Relaxed point defects in MgCaPb2O6 (Pmn21)

Each is one defect in a periodic cell, named by the atoms that it adds and removes. Nearby atoms may have rearranged, and its site needn't be the most stable one. Unless it was free, the lattice is the bulk crystal's, which may come from another functional.

One O vacancy (Ca8Mg8O47Pb16), relaxed in r2SCAN:
79
Lattice="0 0 -11.0575 -8.0988 5.7487 -5.5288 16.1977 0 11.0575" pbc="T T T"
O -4.069 4.926 -13.084
Mg -0.352 4.544 -11.023
Ca -4.233 4.114 -10.935
O 0.009 0.841 -10.307
O -2.299 5.063 -10.184
O -5.305 5.746 -9.763
O 2.621 2.669 -9.156
O -0.024 3.898 -9.09
O -2.517 2.099 -9.034
Mg 3.931 1.236 -8.321
Pb -6.19 4.451 -8.271
Ca -0.218 1.739 -8.243
Pb -2.118 4.194 -8.223
Pb 1.896 4.531 -8.234
O -4.014 4.889 -7.579
O 4.099 4.937 -7.576
O -1.211 5.738 -7.043
O -1.292 2.996 -6.53
O 4.134 1.866 -6.41
O 1.499 3.896 -6.278
Pb 1.85 1.457 -5.609
Pb 5.984 1.327 -5.519
Ca 3.82 4.016 -5.465
Ca -4.257 4.129 -5.462
Mg 7.778 4.533 -5.506
Mg -0.324 4.556 -5.49
O 8.137 0.856 -4.857
O -0.117 0.796 -4.714
O 5.797 4.999 -4.696
O -2.351 5.07 -4.638
O 2.633 2.702 -3.816
O 8.129 3.818 -3.59
O -2.54 2.126 -3.47
O 5.529 2.152 -3.529
O -0.026 3.901 -3.549
Pb 1.94 4.435 -2.765
Mg 3.659 1.229 -2.739
Mg 11.849 1.223 -2.724
Ca 7.84 1.637 -2.729
Ca -0.128 1.711 -2.666
Pb -2.119 4.166 -2.688
Pb 6.011 4.215 -2.707
Pb 10.055 4.302 -2.745
O 9.856 0.892 -1.96
O 4.097 4.884 -2.03
O 1.753 0.704 -1.832
O 7.002 5.741 -1.558
O -1.232 5.731 -1.541
O -1.311 2.996 -0.979
O 6.816 2.999 -1.035
O 12.148 1.927 -0.79
O 4.021 1.849 -0.743
O 1.51 3.633 -0.747
O 9.623 3.765 -0.733
Pb 5.996 1.312 0.003
Pb 14.056 1.279 0.022
Pb 10.067 1.538 0.06
Pb 1.901 1.583 0.104
Ca 3.826 4.051 0.094
Mg 7.728 4.533 0.057
O 8.14 0.865 0.695
O 5.741 4.988 0.829
O 10.996 0.012 1.247
O 2.822 5.741 1.245
O 2.734 0.038 1.412
O 10.834 2.74 1.743
O 5.587 2.152 1.964
O 8.09 3.837 1.965
Mg 11.829 1.211 2.803
Ca 7.914 1.651 2.827
Pb 6.013 4.224 2.829
O 9.863 0.708 3.606
O 6.849 3.01 4.488
O 12.172 1.888 4.743
O 9.646 3.642 4.783
Pb 14.09 1.291 5.593
Pb 10.058 1.554 5.568
O 10.931 2.738 7.225
O 15.024 0.014 9.534
